Relaxed surfaces of ZrMoN (P4/nmm)

Miller indices refer to the conventional cell with roughly a = 3.2 Å, c = 7.8 Å. A slab's termination, or an adsorbate's site, needn't be the most stable one. Unless it was free, the lattice is the bulk crystal's, which may come from another functional.

A (110) slab (10 Mo, 10 N and 10 Zr atoms), relaxed in r2SCAN+rVV10:
30
Lattice="4.538 0 0 0 7.793 0 0 0 24.0761" pbc="T T F"
N 0 1.077 7.425
N 2.269 6.716 7.425
Zr 2.269 1.124 7.583
Mo 0 3.217 7.626
Mo 2.269 4.576 7.626
Zr 0 6.669 7.583
N 2.269 1.037 9.744
N 0 6.756 9.744
Zr 0 1.257 9.799
Mo 2.269 3.236 9.759
Mo 0 4.557 9.759
Zr 2.269 6.536 9.799
N 0 1.035 12.038
Zr 2.269 1.218 12.038
Mo 0 3.234 12.038
Mo 2.269 4.559 12.038
Zr 0 6.575 12.038
N 2.269 6.758 12.038
N 2.269 1.037 14.332
Zr 0 1.257 14.277
Mo 2.269 3.236 14.317
Mo 0 4.557 14.317
Zr 2.269 6.536 14.277
N 0 6.756 14.332
Zr 2.269 1.124 16.493
Mo 0 3.217 16.45
Mo 2.269 4.576 16.45
Zr 0 6.669 16.493
N 0 1.077 16.651
N 2.269 6.716 16.651

A (001) slab (4 Mo, 4 N and 4 Zr atoms), relaxed in r2SCAN+rVV10:
12
Lattice="3.2089 0 0 0 3.2089 0 0 0 28.4898" pbc="T T F"
N 0.802 0.802 7.469
Zr 2.407 2.407 7.733
Mo 0.802 0.802 9.684
Mo 2.407 2.407 11.002
Zr 0.802 0.802 13.025
N 2.407 2.407 13.195
N 0.802 0.802 15.295
Zr 2.407 2.407 15.465
Mo 0.802 0.802 17.487
Mo 2.407 2.407 18.806
Zr 0.802 0.802 20.757
N 2.407 2.407 21.02

A (211) slab (16 Mo, 16 N and 16 Zr atoms), relaxed in r2SCAN+rVV10:
48
Lattice="7.1753 0 0 -2.8701 7.924 0 0 0 26.0275" pbc="T T F"
Zr 3.346 1.813 7.666
N 0.488 7.69 7.955
Mo 5.344 4.166 8.063
N 5.372 2.002 8.183
Mo 0.279 5.616 8.395
Zr 2.543 7.732 8.744
Zr 0.284 2.268 9.008
Mo 2.498 4.454 9.246
N 0.317 0.091 9.353
N 2.514 2.241 9.563
Mo 4.652 5.88 9.72
Zr 2.448 0 10.04
Zr 4.654 2.613 10.354
N 4.67 0.316 10.708
Mo -0.354 4.675 10.655
N -0.352 2.507 11.059
Mo 1.798 6.082 11.117
Zr 6.815 0.274 11.553
Zr 1.806 2.824 11.717
N 1.792 0.599 12.134
Mo 3.948 4.933 12.066
N 3.957 2.767 12.471
Mo -1.072 6.372 12.549
Zr 3.936 0.538 12.888
Zr -1.066 3.101 13.139
Mo 1.072 5.19 13.479
N 6.088 0.872 13.557
N 1.079 3.039 13.893
Mo 3.227 6.63 13.961
Zr 1.064 0.815 14.31
Zr 3.231 3.365 14.474
Mo -1.798 5.481 14.911
N 3.222 1.131 14.969
N 5.376 3.322 15.319
Mo 0.354 6.888 15.372
Zr 5.392 1.025 15.674
Zr 0.422 3.639 15.988
Mo 2.523 5.682 16.308
N 0.356 1.397 16.465
N 2.553 3.548 16.674
Mo -2.498 7.109 16.781
Zr 2.586 1.37 17.02
Zr 4.633 3.831 17.283
Mo -0.279 5.947 17.633
N 4.674 1.636 17.844
Mo 1.831 7.397 17.965
N -0.488 3.872 18.073
Zr -0.475 1.825 18.362

A (210) slab (16 Mo, 16 N and 16 Zr atoms), relaxed in r2SCAN+rVV10:
48
Lattice="7.1753 0 0 0 7.793 0 0 0 25.7629" pbc="T T F"
N 0.521 1.112 7.53
Zr 0.534 6.809 7.591
Mo 0.416 3.213 7.692
N 2.524 6.75 8.164
Mo 2.412 4.524 8.31
Zr 2.541 1.242 8.353
N 4.645 1.093 8.934
Mo 4.664 3.24 9.006
Zr 4.581 6.691 9.014
N 6.805 6.778 9.542
Zr 6.774 1.263 9.621
Mo 6.815 4.592 9.624
N 1.806 1.05 10.37
Mo 1.773 3.237 10.377
Zr 1.779 6.548 10.407
Mo 3.966 4.551 11.051
N 3.953 6.76 11.067
Zr 3.948 1.267 11.171
N 6.099 1.053 11.803
Mo 6.105 3.236 11.808
Zr 6.109 6.587 11.776
Zr 1.066 1.24 12.543
Mo 1.075 4.566 12.523
N 1.082 6.766 12.52
N 3.223 1.027 13.243
Mo 3.23 3.227 13.24
Zr 3.239 6.553 13.22
Zr 5.372 1.206 13.986
Mo 5.376 4.557 13.955
N 5.382 6.74 13.96
Zr 0.357 6.526 14.592
N 0.352 1.033 14.696
Mo 0.339 3.242 14.712
Zr 2.526 1.245 15.356
Mo 2.532 4.556 15.386
N 2.499 6.743 15.392
Mo 4.665 3.201 16.138
Zr 4.707 6.53 16.142
N 4.675 1.015 16.221
Zr 6.9 1.102 16.749
Mo 6.816 4.553 16.757
N 6.836 6.7 16.829
Zr 1.765 6.551 17.41
Mo 1.894 3.269 17.453
N 1.782 1.043 17.599
Mo 3.89 4.58 18.07
Zr 3.771 0.984 18.172
N 3.785 6.681 18.233

A (322) slab (24 Mo, 24 N and 24 Zr atoms), relaxed in r2SCAN+rVV10:
72
Lattice="8.4278 0 0 3.6654 10.9738 0 0 0 25.3787" pbc="T T F"
N 4.204 10.339 7.683
Zr 7.757 4.278 8.04
Zr 0.951 1.344 8.063
Mo 6.372 6.991 8.067
Mo 5.816 9.412 8.115
N 1.325 3.61 8.312
N 8.359 6.336 8.297
Mo 3.862 0.319 8.842
Zr 8.842 8.521 8.838
Mo 3.278 2.911 8.938
Zr 1.976 5.687 8.919
N 9.518 10.63 9.113
N 10.89 7.818 9.235
Zr 6.35 1.8 9.614
Mo 5.074 4.64 9.593
Zr 11.572 9.918 9.559
Mo 4.465 7.185 9.742
N 8.485 1.141 10.033
N 7.157 3.95 10.023
Zr 7.543 6.162 10.516
Mo 6.345 8.879 10.508
Mo 2.067 0.472 10.614
Zr 9.272 3.233 10.624
N 9.697 5.448 10.946
N 8.386 8.225 10.942
Mo 3.918 2.219 11.296
Mo 3.307 4.775 11.439
Zr 8.799 10.427 11.364
Zr 10.48 7.524 11.504
N 5.956 1.537 11.764
N 10.922 9.727 11.775
Zr 6.37 3.737 12.181
Mo 5.128 6.494 12.181
Zr 8.027 0.823 12.274
Mo 4.5 9.055 12.313
N 8.476 3.032 12.685
N 7.158 5.821 12.694
Zr 7.607 8.03 13.105
Mo 6.371 10.772 13.065
Mo 2.077 2.359 13.197
Zr 9.263 5.116 13.198
N 9.678 7.315 13.614
N 8.377 10.1 13.603
Zr 5.154 1.329 13.875
Mo 3.899 4.078 13.94
Zr 10.501 9.399 14.015
Mo 3.288 6.634 14.083
N 7.247 0.628 14.437
N 5.937 3.405 14.433
Zr 6.361 5.62 14.755
Mo 5.139 8.381 14.764
Zr 8.091 2.691 14.863
Mo 4.527 10.948 14.871
N 7.149 7.712 15.346
N 8.477 4.903 15.356
Mo 2.741 1.668 15.637
Mo 2.132 4.213 15.785
Zr 9.283 7.053 15.764
Zr 7.727 9.909 15.82
N 4.743 1.035 16.144
N 9.781 9.197 16.265
Mo 3.928 5.942 16.441
Zr 6.792 0.331 16.54
Zr 5.23 3.165 16.46
Mo 3.344 8.534 16.536
N 7.275 2.517 17.082
N 5.881 5.243 17.067
Mo 0.834 1.862 17.312
Zr 7.877 4.575 17.339
Zr 6.255 7.509 17.316
Mo 5.056 10.415 17.264
N 6.667 9.487 17.696

A (322) slab (24 Mo, 24 N and 24 Zr atoms), relaxed in r2SCAN+rVV10:
72
Lattice="8.4278 0 0 3.6654 10.9738 0 0 0 25.4446" pbc="T T F"
N 9.845 8.901 7.619
Zr 10.171 10.894 8.02
Mo 5.13 2.72 8.135
Zr 3.256 8.181 8.076
Mo 4.691 5.149 8.179
N 7.132 2.112 8.318
N 3.8 10.271 8.374
Zr 7.642 4.234 8.885
Mo 6.294 6.962 8.875
Zr 0.724 1.423 8.953
Mo 5.732 9.622 9.008
N 8.314 6.32 9.184
N 1.247 3.55 9.259
Zr 8.83 8.477 9.464
Mo 3.861 0.377 9.637
Mo 3.222 2.911 9.788
Zr 1.955 5.598 9.753
N 9.584 10.626 10.036
N 10.927 7.841 10.063
Mo 5.141 4.598 10.51
Zr 6.316 1.872 10.551
Mo 4.502 7.162 10.617
Zr 11.717 9.94 10.666
N 8.461 1.168 10.989
N 7.175 3.938 10.973
Mo 6.368 8.913 11.32
Zr 7.575 6.153 11.411
Mo 2.082 0.497 11.479
Zr 9.263 3.224 11.54
N 9.689 5.447 11.824
N 8.395 8.226 11.769
Mo 3.91 2.217 12.223
Zr 8.807 10.411 12.215
Zr 10.466 7.531 12.297
Mo 3.28 4.775 12.374
N 5.939 1.527 12.714
N 10.916 9.733 12.73
Zr 6.389 3.728 13.148
Mo 5.148 6.484 13.071
Zr 8.049 0.848 13.23
Mo 4.518 9.042 13.222
N 7.167 5.813 13.621
N 8.46 3.034 13.676
Zr 7.593 8.035 13.905
Zr 9.281 5.107 14.033
Mo 6.345 10.763 13.966
Mo 2.06 2.347 14.124
N 9.681 7.322 14.471
N 8.395 10.092 14.456
Zr 5.138 1.32 14.778
Mo 3.926 4.098 14.828
Mo 3.286 6.661 14.934
Zr 10.539 9.388 14.894
N 7.271 0.634 15.408
N 5.928 3.418 15.382
Zr 6.473 5.661 15.691
Mo 5.205 8.348 15.657
Mo 4.567 10.883 15.807
Zr 8.025 2.783 15.981
N 7.181 7.71 16.185
N 8.541 4.94 16.261
Mo 2.696 1.637 16.437
Zr 7.704 9.837 16.491
Mo 2.133 4.298 16.57
Zr 9.213 7.026 16.56
N 4.627 0.989 17.071
N 9.723 9.148 17.127
Mo 3.737 6.111 17.265
Mo 3.298 8.54 17.309
Zr 6.685 0.366 17.425
Zr 5.172 3.079 17.368
N 7.01 2.359 17.826

A (312) slab (22 Mo, 22 N and 22 Zr atoms), relaxed in r2SCAN+rVV10:
66
Lattice="9.018 0 0 4.4507 9.0614 0 0 0 26.4176" pbc="T T F"
Zr 7.619 7.685 7.692
N 5.84 6.758 8.141
Mo 10.66 7.168 8.221
N 8.774 6.117 8.47
Zr 2.099 1.558 8.638
Mo 3.91 6.048 8.691
Mo 5.132 0.839 9.028
N 9.309 0.689 9.151
Zr 6.861 5.12 9.194
N 7.6 8.929 9.445
Zr 9.994 4.581 9.565
Mo 11.852 8.885 9.572
Mo 3.962 3.713 9.942
N 8.099 3.562 10.066
Zr 5.621 7.958 10.086
N 2.048 2.737 10.419
Mo 6.224 2.566 10.543
Zr 8.952 7.371 10.478
Mo 11.815 6.544 10.899
Zr 9.097 1.805 11.037
N 6.962 6.318 11.005
Zr 3.348 1.093 11.419
N 9.92 5.559 11.481
Mo 5.056 5.376 11.563
Mo 6.234 0.302 11.897
N 1.378 0.133 11.994
Zr 7.94 4.576 12.125
Zr 2.214 3.94 12.414
N 8.778 8.387 12.464
Mo 12.965 8.241 12.565
Mo 5.072 3.13 12.873
N 9.254 2.976 12.984
Zr 6.803 7.416 13.042
N 3.19 2.16 13.433
Zr 10.091 6.781 13.375
Mo 7.372 2.006 13.544
Mo 3.929 5.956 13.852
Zr 1.211 1.196 14.003
N 8.116 5.81 13.954
Zr 4.504 0.559 14.293
N 11.065 5.002 14.424
Mo 6.209 4.833 14.521
N 6.974 8.639 14.937
Mo 11.838 8.821 14.855
Zr 9.096 4.043 14.998
Zr 3.346 3.33 15.381
N 9.932 7.879 15.412
Mo 5.079 7.653 15.519
Mo 6.219 2.57 15.874
Zr 7.942 6.826 15.94
N 1.378 2.399 15.998
Zr 11.273 6.239 16.332
N 4.345 1.574 16.352
Mo 8.482 1.423 16.475
Mo 5.042 5.312 16.846
Zr 2.45 0.554 16.852
N 9.294 5.268 16.973
Zr 5.583 0.016 17.224
N 3.134 4.447 17.266
Mo 7.311 4.297 17.389
Mo 12.985 8.149 17.727
Zr 10.344 3.577 17.78
N 8.12 8.08 17.948
Mo 6.234 7.029 18.197
N 11.054 7.439 18.277
Zr 9.275 6.512 18.726

A (210) slab (32 Mo, 32 N and 32 Zr atoms), relaxed in r2SCAN+rVV10:
96
Lattice="7.793 0 0 0 14.3506 0 0 0 26.4804" pbc="T T F"
N 1.095 0.164 7.526
Zr 6.795 0.15 7.602
Mo 3.22 0.248 7.694
N 6.711 5.243 8.222
N 6.727 12.523 8.186
Zr 1.022 5.237 8.295
Mo 4.515 12.616 8.341
Mo 4.593 5.326 8.389
Zr 1.209 12.504 8.372
N 1.07 3.278 8.894
N 1.057 10.365 8.897
Zr 6.594 3.234 9.023
Mo 3.296 3.334 8.976
Zr 6.637 10.442 9.049
Mo 3.217 10.425 9.084
N 6.78 1.048 9.561
Zr 1.264 1.109 9.605
Mo 4.583 1.056 9.625
N 6.701 8.315 9.629
Zr 1.116 8.347 9.738
Mo 4.548 8.282 9.711
N 1.026 6.114 10.253
Mo 3.208 6.116 10.34
Zr 6.537 6.161 10.31
N 1.038 13.26 10.372
Mo 3.228 13.28 10.396
Zr 6.541 13.28 10.426
Zr 1.262 3.949 11.111
N 6.753 3.937 11.055
Mo 4.559 3.953 11.051
Mo 4.553 11.126 11.107
N 6.751 11.116 11.1
Zr 1.254 11.126 11.175
N 1.057 1.793 11.786
Mo 3.239 1.791 11.792
Zr 6.588 1.766 11.805
Mo 3.238 8.948 11.786
N 1.028 8.967 11.801
Zr 6.527 8.989 11.853
Zr 1.205 6.816 12.505
Mo 4.562 6.814 12.498
N 6.746 6.811 12.481
Zr 1.234 13.995 12.532
Mo 4.564 13.996 12.556
N 6.761 13.998 12.56
N 1.029 4.658 13.218
Mo 3.228 4.668 13.224
Zr 6.56 4.652 13.218
N 1.029 11.846 13.262
Mo 3.228 11.835 13.256
Zr 6.56 11.852 13.262
Zr 1.234 2.508 13.948
Mo 4.564 2.507 13.925
N 6.761 2.505 13.92
Zr 1.205 9.687 13.976
Mo 4.562 9.689 13.982
N 6.746 9.692 13.999
Zr 6.527 7.514 14.628
N 1.057 0.359 14.694
Mo 3.239 0.362 14.689
Zr 6.588 0.386 14.675
N 1.028 7.536 14.679
Mo 3.238 7.555 14.694
Zr 1.254 5.377 15.306
Mo 4.553 5.377 15.374
N 6.751 5.387 15.381
Zr 1.262 12.554 15.369
Mo 4.559 12.55 15.429
N 6.753 12.566 15.426
N 1.038 3.243 16.108
Mo 3.228 3.223 16.085
Zr 6.541 3.223 16.055
Mo 3.208 10.387 16.14
Zr 6.537 10.342 16.17
N 1.026 10.389 16.227
Zr 1.116 8.156 16.743
Mo 4.548 8.221 16.769
Zr 1.264 1.043 16.875
Mo 4.583 1.097 16.855
N 6.78 1.105 16.919
N 6.701 8.188 16.851
Mo 3.217 6.078 17.396
Zr 6.637 6.061 17.432
Mo 3.296 13.169 17.504
Zr 6.594 13.269 17.458
N 1.057 6.138 17.584
N 1.07 13.225 17.586
Mo 4.515 3.887 18.139
Zr 1.209 3.999 18.109
Mo 4.593 11.177 18.092
Zr 1.022 11.266 18.185
N 6.727 3.98 18.295
N 6.711 11.26 18.259
Mo 3.22 1.905 18.787
Zr 6.795 2.002 18.879
N 1.095 1.989 18.955

A (311) slab (22 Mo, 22 N and 22 Zr atoms), relaxed in r2SCAN+rVV10:
66
Lattice="8.4278 0 0 3.6654 9.4623 0 0 0 25.8995" pbc="T T F"
Mo 7.618 7.276 7.736
N 9.598 6.776 7.813
Zr 7.798 1.978 7.945
N 1.331 1.24 8.095
Zr 3.137 6.036 8.167
Mo 3.214 0.24 8.412
Mo 6.293 4.694 8.606
N 8.343 3.763 8.78
Zr 9.996 8.606 8.891
N 3.66 7.777 9.083
Zr 1.997 2.976 9.178
Mo 5.704 7.016 9.377
Mo 5.087 1.795 9.49
N 7.175 1.078 9.741
Zr 8.785 5.797 9.741
N 2.508 5.039 9.965
Zr 0.822 0.163 10.071
Mo 4.526 4.24 10.269
Mo 7.563 8.479 10.516
Zr 7.561 3.049 10.844
N 9.593 7.706 10.811
N 1.28 2.228 11.057
Zr 3.269 6.876 11.163
Mo 3.32 1.443 11.341
Mo 6.355 5.701 11.524
Zr 6.376 0.268 11.803
N 8.38 4.912 11.814
Zr 2.058 4.115 12.105
N 3.708 8.904 12.081
Mo 5.736 8.12 12.374
Mo 5.136 2.911 12.53
N 7.177 2.123 12.812
Zr 8.799 6.927 12.795
Zr 0.851 1.306 13.104
N 2.472 6.11 13.088
Mo 4.514 5.321 13.369
Mo 3.913 0.112 13.525
Zr 7.591 4.117 13.795
N 9.607 8.791 13.819
N 9.698 3.32 14.086
Zr 3.274 7.964 14.096
Mo 3.295 2.531 14.375
Mo 6.329 6.789 14.558
Zr 6.38 1.356 14.736
N 8.37 6.004 14.842
N 8.485 0.527 15.089
Zr 2.088 5.183 15.055
Mo 5.752 9.216 15.383
Mo 5.123 3.992 15.63
Zr 8.827 8.07 15.829
N 7.142 3.194 15.934
Zr 9.292 2.436 16.159
N 10.902 7.154 16.158
Mo 4.563 6.437 16.409
Mo 3.946 1.216 16.522
Zr 7.652 5.256 16.722
N 5.989 0.455 16.817
Zr 11.746 9.089 17.009
N 9.735 4.469 17.119
Mo 3.356 3.539 17.294
Mo 6.436 7.992 17.488
Zr 6.513 2.197 17.733
N 8.319 6.992 17.804
Zr 10.279 6.255 17.954
N 8.479 1.457 18.087
Mo 2.032 0.957 18.164

A (212) slab (16 Mo, 16 N and 16 Zr atoms), relaxed in r2SCAN+rVV10:
48
Lattice="7.1753 0 0 1.4351 8.3047 0 0 0 25.7219" pbc="T T F"
N 7.726 8.05 7.766
Zr 3.231 2.709 8.249
Mo 5.314 4.913 8.215
Zr 1.089 0.106 8.321
Mo 7.402 6.264 8.31
N 5.319 2.9 8.735
N 3.215 0.683 8.837
Zr 5.361 0.78 9.444
Zr 7.478 3.279 9.44
Mo 2.516 5.466 9.396
Mo 4.688 6.934 9.626
N 0.35 1.098 10.132
N 2.503 3.351 10.11
Zr 4.656 3.806 10.797
Mo 6.796 5.897 10.763
Zr 2.515 1.216 10.972
Mo 1.79 7.365 10.956
N 4.678 1.63 11.503
N 6.823 3.833 11.48
Zr 1.8 4.266 12.095
Mo 3.956 6.389 12.081
Zr 6.804 1.7 12.255
Mo 6.109 7.895 12.289
N 1.784 2.122 12.856
N 3.956 4.326 12.865
Mo 8.241 6.857 13.433
Zr 6.111 4.748 13.467
Mo 1.784 0.058 13.641
Zr 3.94 2.182 13.627
N 6.093 2.615 14.242
N 1.062 4.817 14.219
Zr 3.226 5.232 14.75
Mo 5.386 7.387 14.766
Zr 1.084 2.642 14.925
Mo 6.12 0.55 14.959
N 3.238 3.096 15.612
N 5.39 5.349 15.59
Mo 2.487 7.818 16.096
Mo 3.224 0.981 16.326
Zr 5.438 3.169 16.281
Zr 7.555 5.667 16.278
N 2.525 5.765 16.885
N 7.597 3.547 16.987
Mo 5.513 0.183 17.412
Zr 4.651 6.341 17.401
Mo 0.427 1.534 17.507
Zr 2.509 3.739 17.473
N 6.624 6.702 17.956

A (310) slab (22 Mo, 22 N and 22 Zr atoms), relaxed in r2SCAN+rVV10:
66
Lattice="7.793 0 0 0 10.1474 0 0 0 25.1474" pbc="T T F"
N 6.715 3.678 7.538
N 1.078 8.752 7.538
Zr 1.024 3.69 7.623
Zr 6.769 8.764 7.623
Mo 4.591 3.595 7.69
Mo 3.202 8.668 7.69
N 6.733 0.463 8.49
N 1.06 5.536 8.49
Mo 4.499 0.4 8.56
Zr 1.214 0.468 8.626
Mo 3.294 5.474 8.56
Zr 6.579 5.542 8.626
N 1.016 2.566 9.442
N 6.777 7.64 9.442
Mo 3.209 2.54 9.512
Zr 6.531 2.488 9.487
Zr 1.261 7.561 9.487
Mo 4.584 7.614 9.512
Mo 4.552 4.565 10.531
N 6.747 4.567 10.54
N 1.046 9.64 10.54
Mo 3.241 9.638 10.531
Zr 1.252 4.553 10.595
Zr 6.541 9.626 10.595
Zr 1.21 1.544 11.574
Mo 4.556 1.522 11.567
N 6.74 1.523 11.553
N 1.053 6.597 11.553
Mo 3.237 6.596 11.567
Zr 6.583 6.617 11.574
N 1.014 3.552 12.574
Mo 3.22 3.552 12.574
Zr 6.542 3.552 12.574
Zr 1.251 8.625 12.574
Mo 4.573 8.625 12.574
N 6.779 8.625 12.574
N 1.053 0.506 13.595
Mo 3.237 0.507 13.581
Zr 6.583 0.486 13.574
Zr 1.21 5.56 13.574
Mo 4.556 5.581 13.581
N 6.74 5.58 13.595
Mo 4.552 2.538 14.617
N 6.747 2.537 14.607
Zr 1.252 2.55 14.552
N 1.046 7.61 14.607
Mo 3.241 7.612 14.617
Zr 6.541 7.624 14.552
Mo 3.209 4.563 15.636
Mo 4.584 9.636 15.636
N 1.016 4.537 15.705
Zr 6.531 4.616 15.66
N 6.777 9.611 15.705
Zr 1.261 9.689 15.66
Zr 6.579 1.561 16.522
Zr 1.214 6.635 16.522
Mo 3.294 1.63 16.587
Mo 4.499 6.703 16.587
N 1.06 1.567 16.657
N 6.733 6.641 16.657
Zr 1.024 3.413 17.525
Mo 4.591 3.509 17.458
Zr 6.769 8.487 17.525
Mo 3.202 8.582 17.458
N 6.715 3.425 17.61
N 1.078 8.499 17.61

A (322) slab (24 Mo, 24 N and 24 Zr atoms), relaxed in r2SCAN+rVV10 with the first 29 atoms held:
72
Lattice="8.4278 0 0 3.6654 10.9738 0 0 0 25.0653" pbc="T T F"
N 10.924 7.846 10.624
N 9.597 10.635 10.591
Zr 6.382 1.856 10.986
Mo 5.125 4.622 10.971
Mo 4.524 7.168 11.113
Zr 11.696 9.934 11.097
N 8.481 1.155 11.492
N 7.153 3.944 11.459
Mo 6.347 8.905 11.838
Zr 7.604 6.14 11.854
Mo 2.081 0.478 11.98
Zr 9.252 3.243 11.964
N 8.375 8.228 12.327
N 9.702 5.439 12.36
Mo 3.903 2.215 12.706
Zr 8.825 10.423 12.722
Mo 3.303 4.761 12.848
Zr 10.474 7.527 12.832
N 5.931 1.538 13.194
N 10.924 9.722 13.227
Zr 6.382 3.733 13.589
Mo 5.125 6.498 13.573
Zr 8.03 0.837 13.7
Mo 4.524 9.045 13.716
N 8.481 3.032 14.095
N 7.153 5.821 14.062
Mo 6.347 10.782 14.441
Zr 7.604 8.016 14.457
Zr 9.252 5.12 14.567
Zr 8.947 6.685 7.692
Mo 3.406 0.897 7.794
Zr 2.229 3.814 7.777
Mo 7.577 9.448 7.757
N 2.55 5.986 7.948
N 9.586 8.742 7.932
Mo 5.11 2.703 8.478
Zr 10.09 10.908 8.485
Mo 4.504 5.312 8.602
Zr 3.185 8.069 8.565
N 7.103 2.058 8.76
N 3.691 10.236 8.853
Mo 6.292 7.043 9.244
Zr 7.585 4.197 9.275
Zr 0.734 1.33 9.354
Mo 5.673 9.597 9.381
N 1.267 3.545 9.712
N 8.367 6.357 9.681
Mo 3.915 0.327 10.117
Mo 3.279 2.884 10.249
Zr 8.771 8.565 10.157
Zr 2.048 5.642 10.27
Mo 2.079 2.388 14.546
N 9.715 7.331 15.035
N 8.37 10.122 14.999
Mo 3.956 4.088 15.281
Zr 5.266 1.354 15.446
Mo 3.345 6.607 15.413
Zr 10.465 9.448 15.58
N 5.944 3.436 15.817
N 7.316 0.655 15.893
Zr 6.467 5.558 16.129
Mo 5.171 8.356 16.058
Zr 7.993 2.736 16.223
Mo 4.553 10.959 16.172
N 7.059 7.652 16.715
N 8.474 4.861 16.789
Mo 2.57 1.84 16.934
Mo 2.027 4.3 16.967
Zr 9.088 7.077 17.067
Zr 7.686 9.886 17.052
N 4.212 0.967 17.3
N 9.514 9.033 17.431

A (311) slab (22 Mo, 22 N and 22 Zr atoms), relaxed in r2SCAN+rVV10:
66
Lattice="8.4278 0 0 3.6654 9.4623 0 0 0 26.3842" pbc="T T F"
Zr 9.146 5.857 7.659
N 2.633 5.139 7.85
Mo 4.531 4.33 8.22
N 9.614 7.718 8.466
Mo 7.539 8.44 8.467
Zr 7.826 3.015 8.636
N 1.325 2.239 8.882
Zr 3.294 6.941 8.933
Mo 3.255 1.309 9.153
Mo 6.307 5.688 9.218
N 8.435 4.915 9.449
Zr 6.406 0.126 9.594
Zr 2.138 4.058 9.822
N 3.698 8.86 9.856
Mo 5.71 8.125 10.125
Mo 5.16 2.909 10.194
N 7.173 2.109 10.458
Zr 8.8 6.921 10.542
Zr 0.822 1.257 10.818
N 2.518 6.125 10.803
Mo 4.542 5.313 11.082
Mo 3.912 0.133 11.261
Zr 7.626 4.137 11.497
N 9.617 8.803 11.554
N 1.3 3.297 11.814
Zr 3.286 7.969 11.938
Mo 3.31 2.522 12.104
Mo 6.36 6.789 12.271
Zr 6.401 1.352 12.525
N 8.404 6.007 12.546
N 8.467 0.522 12.834
Zr 2.066 5.182 12.863
Mo 5.726 9.212 13.135
Mo 5.145 3.988 13.25
Zr 8.805 8.018 13.521
N 7.167 3.216 13.55
N 10.895 7.193 13.838
Zr 9.233 2.386 13.859
Mo 4.511 6.411 14.113
Mo 3.896 1.216 14.28
Zr 7.585 5.231 14.446
N 5.906 0.441 14.57
N 9.683 4.397 14.83
Zr 11.673 9.063 14.887
Mo 3.294 3.605 15.124
Mo 6.33 7.887 15.302
Zr 6.384 2.481 15.567
N 8.354 7.076 15.582
Zr 10.5 6.279 15.842
N 8.461 1.629 15.926
Mo 2.046 0.829 16.19
Mo 5.161 5.075 16.259
N 7.173 4.34 16.528
Zr 8.734 9.142 16.563
Zr 9.228 3.612 16.79
N 10.864 8.285 16.935
Mo 3.951 2.429 17.232
Mo 4.565 7.512 17.166
N 5.881 1.499 17.502
Zr 7.578 6.259 17.451
Zr 7.808 0.723 17.749
Mo 3.332 4.76 17.918
N 9.685 5.483 17.918
Mo 6.341 8.87 18.164
N 8.239 8.062 18.534
Zr 10.153 7.344 18.725

A (313) slab (22 Mo, 22 N and 22 Zr atoms), relaxed in r2SCAN+rVV10:
66
Lattice="8.4278 0 0 -1.2218 10.0736 0 0 0 25.5795" pbc="T T F"
Zr 5.327 5.3 7.826
N -0.802 8.788 7.81
Mo 2.693 6.863 8.043
Mo 1.021 8.687 8.31
N 7.214 5.513 8.525
Zr 8.114 0.509 8.575
N 4.697 7.167 8.557
Zr 5.172 2.138 8.726
Mo 2.621 3.932 8.865
Mo 0.789 5.657 9.239
N 7.216 2.374 9.414
Zr 6.8 7.506 9.363
N 4.737 4.143 9.528
Zr 3.944 9.1 9.532
Mo 2.626 0.84 9.726
Mo 0.838 2.7 10.155
N 6.064 9.441 10.276
Zr 6.817 4.369 10.395
N 4.696 1.082 10.49
Zr 3.927 6.079 10.507
Mo 1.47 7.801 10.668
Mo -0.348 9.673 11.127
N 6.046 6.368 11.271
Zr 6.797 1.323 11.382
Zr 3.915 3.054 11.407
N 3.489 8.103 11.454
Mo 1.452 4.777 11.617
Mo -0.378 6.602 12.083
N 6.032 3.276 12.223
Zr 5.592 8.337 12.281
Zr 2.681 10.042 12.326
N 3.495 5.034 12.445
Mo 1.468 1.706 12.543
Mo -0.371 3.538 13.036
N 6.03 0.21 13.135
Zr 5.622 5.275 13.253
Zr 2.711 6.981 13.298
N 3.492 1.968 13.356
Mo 0.254 8.715 13.497
Mo 8.073 0.467 13.963
N 4.814 7.215 14.125
Zr 5.61 2.19 14.173
Zr 2.728 3.921 14.198
N 2.257 8.95 14.309
Mo 0.223 5.645 14.452
Mo 6.833 7.516 14.912
N 4.829 4.162 15.089
Zr 4.376 9.239 15.073
Zr 2.708 0.875 15.184
N 2.239 5.876 15.304
Mo 0.259 2.543 15.425
Mo 6.899 4.404 15.854
Zr 4.359 6.218 16.048
N 4.788 1.101 16.051
N 2.309 2.87 16.166
Zr 1.503 7.811 16.217
Mo -0.914 9.661 16.341
Mo 6.904 1.311 16.715
Zr 4.353 3.106 16.854
Zr 1.411 4.735 17.004
N 3.606 8.151 17.022
N 1.089 9.804 17.054
Mo 7.282 6.63 17.269
Mo 5.61 8.455 17.537
N 0.677 6.529 17.769
Zr 2.976 10.018 17.753
